Relaxed crystal structures

La2CoNiI (P-6m2), relaxed in r2SCAN:
{"group": "P-6m2", "cell": {"a": 4.098, "c": 8.948}, "sites": [["La", "2g", 0, 0, 0.2084], ["Co", "1c", "1/3", "2/3", 0], ["Ni", "1e", "2/3", "1/3", 0], ["I", "1d", "1/3", "2/3", 0.5]]}

LaCo4Ni (P-6m2), relaxed in r2SCAN:
{"group": "P-6m2", "cell": {"a": 5.046, "c": 3.947}, "sites": [["La", "1a", 0, 0, 0], ["Co", "1c", "1/3", "2/3", 0], ["Ni", "1e", "2/3", "1/3", 0], ["Co", "3k", 0.5, 0.5, 0.5]]}

Co7Ni (P-6m2), relaxed in r2SCAN:
{"group": "P-6m2", "cell": {"a": 4.949, "c": 4.011}, "sites": [["Ni", "1a", 0, 0, 0], ["Co", "3j", 0.4996, 0.5004, 0], ["Co", "1f", "2/3", "1/3", 0.5], ["Co", "3k", 0.1669, 0.8331, 0.5]]}

Co7Ni (P-6m2), relaxed in PBE:
{"group": "P-6m2", "cell": {"a": 4.989, "c": 4.025}, "sites": [["Ni", "1a", 0, 0, 0], ["Co", "3j", 0.4991, 0.5009, 0], ["Co", "1f", "2/3", "1/3", 0.5], ["Co", "3k", 0.1669, 0.8331, 0.5]]}

Mn2CoNiGe2 (P-6m2), relaxed in r2SCAN:
{"group": "P-6m2", "cell": {"a": 4.071, "c": 5.359}, "sites": [["Mn", "2g", 0, 0, 0.2482], ["Co", "1c", "1/3", "2/3", 0], ["Ge", "1e", "2/3", "1/3", 0], ["Ni", "1f", "2/3", "1/3", 0.5], ["Ge", "1d", "1/3", "2/3", 0.5]]}

Co6NiPt (P-6m2), relaxed in r2SCAN:
{"group": "P-6m2", "cell": {"a": 5.086, "c": 4.058}, "sites": [["Ni", "1a", 0, 0, 0], ["Co", "3j", 0.4908, 0.5092, 0], ["Pt", "1f", "2/3", "1/3", 0.5], ["Co", "3k", 0.1681, 0.8319, 0.5]]}

CoNi (P-6m2), relaxed in r2SCAN:
{"group": "P-6m2", "cell": {"a": 2.462, "c": 4.032}, "sites": [["Co", "1a", 0, 0, 0], ["Ni", "1d", "1/3", "2/3", 0.5]]}

Mn2NiSb2 (P-6m2), relaxed in r2SCAN:
{"group": "P-6m2", "cell": {"a": 4.297, "c": 5.674}, "sites": [["Mn", "2g", 0, 0, 0.2518], ["Ni", "1c", "1/3", "2/3", 0], ["Sb", "1e", "2/3", "1/3", 0], ["Sb", "1d", "1/3", "2/3", 0.5]]}

MnNi6In (P-6m2), relaxed in r2SCAN:
{"group": "P-6m2", "cell": {"a": 5.162, "c": 4.16}, "sites": [["Mn", "1a", 0, 0, 0], ["Ni", "3j", 0.4909, 0.5091, 0], ["In", "1f", "2/3", "1/3", 0.5], ["Ni", "3k", 0.1709, 0.8291, 0.5]]}

Co6NiRh (P-6m2), relaxed in r2SCAN:
{"group": "P-6m2", "cell": {"a": 5.054, "c": 4.041}, "sites": [["Ni", "1a", 0, 0, 0], ["Co", "3j", 0.4933, 0.5067, 0], ["Rh", "1f", "2/3", "1/3", 0.5], ["Co", "3k", 0.1679, 0.8321, 0.5]]}

Co7Ni (P63/mmc), relaxed in r2SCAN:
{"group": "P6_3/mmc", "cell": {"a": 4.947, "c": 8.061}, "sites": [["Co", "2a", 0, 0, 0], ["Co", "6g", 0.5, 0, 0], ["Ni", "2c", "1/3", "2/3", 0.25], ["Co", "6h", 0.8337, 0.6674, 0.25]]}

Co7Ni (P-3m1), relaxed in r2SCAN:
{"group": "P-3m1", "cell": {"a": 4.947, "c": 8.044}, "sites": [["Ni", "2d", "1/3", "2/3", 0.127], ["Co", "6i", 0.8335, 0.1665, 0.1221], ["Co", "2d", "1/3", "2/3", 0.6187], ["Co", "6i", 0.8338, 0.1662, 0.6243]]}
